Relaxed structures: GaAs/In0.125Al0.5Ga0.375As0.1875P0.8125 on GaAs(001)

Each layer is strained to the substrate's lattice, and an alloy is one quasirandom cell.

Bulk In0.125Al0.5Ga0.375As0.1875P0.8125, strained in its (001) plane (8 Al, 3 As, 6 Ga, 2 In and 13 P atoms), relaxed in r2SCAN+rVV10:
32
Lattice="7.9917 0 0 0 7.9917 0 0 0 10.8685" pbc="T T T"
Al 0.008 4.008 0.68
Ga 3.988 4.036 0.717
Ga 3.993 7.944 0.719
In 7.99 7.985 0.67
P 1.976 4.005 2.016
P 6.019 4.008 2.018
P 2.077 7.972 2.12
P 5.911 7.976 2.124
Al 1.962 2.025 3.354
Al 6.035 2.022 3.36
Ga 1.994 5.951 3.392
Al 6.001 5.962 3.401
P 0.009 2.002 4.742
As 3.993 2.116 4.684
P 3.992 5.88 4.683
P 0.009 5.986 4.74
Al 0.005 4.007 6.097
Al 3.99 4.041 6.148
Al 0.044 7.979 6.072
In 3.955 7.954 6.115
P 1.994 4.013 7.448
P 5.995 4.016 7.443
P 1.889 7.981 7.557
As 6.103 7.983 7.554
Ga 1.955 2.034 8.802
Al 6.034 2.076 8.828
Ga 1.988 5.962 8.845
Ga 5.998 5.925 8.874
P 0.005 2.115 10.146
P 0.005 5.883 10.147
As 3.988 2.001 10.198
P 3.989 5.984 10.202

A superlattice of the two layers (12 Al, 28 As, 33 Ga, 3 In and 20 P atoms), relaxed in r2SCAN:
96
Lattice="7.9917 0 0 0 7.9917 0 0 0 33.2566" pbc="T T T"
Ga -0.001 0.001 0.655
Ga 0 3.996 0.658
Ga 3.994 4.045 0.738
Ga 3.995 7.949 0.706
As 1.978 4.003 2.111
As 6.012 4.004 2.11
As 1.985 7.985 2.099
As 6.005 7.984 2.1
Ga 1.994 1.996 3.512
Ga 5.996 1.996 3.511
Ga 1.982 5.996 3.524
Ga 6.009 5.996 3.525
As 0 1.996 4.931
As 3.996 1.997 4.926
As 3.995 5.994 4.925
As 0 5.995 4.95
Ga 3.996 3.996 6.345
Ga 3.996 7.991 6.345
Ga 0 0.004 6.351
Ga 0 3.992 6.351
As 1.996 0 7.761
As 5.995 0 7.761
As 1.998 3.994 7.764
As 5.994 3.994 7.764
Ga 1.996 1.995 9.177
Ga 5.996 1.995 9.178
Ga 1.995 5.995 9.176
Ga 5.997 5.995 9.176
As 0.001 1.996 10.6
As 3.996 1.988 10.58
As 0 5.993 10.6
As 3.996 6.001 10.58
Ga 3.996 0 12.005
Ga 0.001 3.994 12.019
Ga 3.996 3.994 11.97
Ga 0.001 7.99 12.02
As 5.985 -0.001 13.43
As 2.027 3.992 13.405
As 5.966 3.992 13.404
As 2.009 7.991 13.432
Ga 2.026 2.007 14.837
Ga 5.968 2.006 14.835
Ga 2.03 5.98 14.832
Ga 5.964 5.981 14.828
As 0 2.081 16.192
As 0 5.904 16.171
As 3.998 1.987 16.303
As 3.999 5.997 16.302
Ga 4.001 3.992 17.721
Al 7.989 4.004 17.669
In 0 7.976 17.705
Ga 3.998 7.988 17.752
P 1.972 3.994 19.009
P 6.025 3.999 19.031
P 2.08 7.979 19.148
P 5.913 7.981 19.157
Al 1.956 2.03 20.376
Al 6.044 2.024 20.388
Ga 2.002 5.944 20.399
Al 5.997 5.957 20.416
As 3.993 2.121 21.7
P 3.993 5.875 21.701
P 0.012 5.983 21.748
P 0.012 2.004 21.769
Al 0.006 4.011 23.113
Al 0.046 7.975 23.087
In 3.956 7.955 23.131
Al 3.992 4.041 23.169
P 1.992 4.014 24.463
P 5.999 4.016 24.46
P 1.887 7.98 24.574
As 6.107 7.983 24.573
Ga 1.948 2.036 25.818
Al 6.039 2.081 25.849
Ga 6.002 5.922 25.893
Ga 1.982 5.96 25.863
As 3.986 2.006 27.208
P 0.005 2.128 27.176
P 0.005 5.875 27.176
P 3.986 5.982 27.212
Al 0.011 4.011 28.6
Ga 3.983 4.039 28.6
Ga 3.991 7.945 28.589
In 7.989 7.988 28.551
P 1.995 4.014 29.936
P 5.996 4.013 29.919
P 2.081 7.978 29.99
P 5.904 7.978 29.992
Al 1.981 2.01 31.246
Al 6.01 2.014 31.238
Ga 2.009 5.984 31.296
Al 5.98 5.98 31.284
As 3.997 2.017 32.624
P 7.989 1.998 32.57
P 3.997 5.98 32.624
P 7.989 5.995 32.59
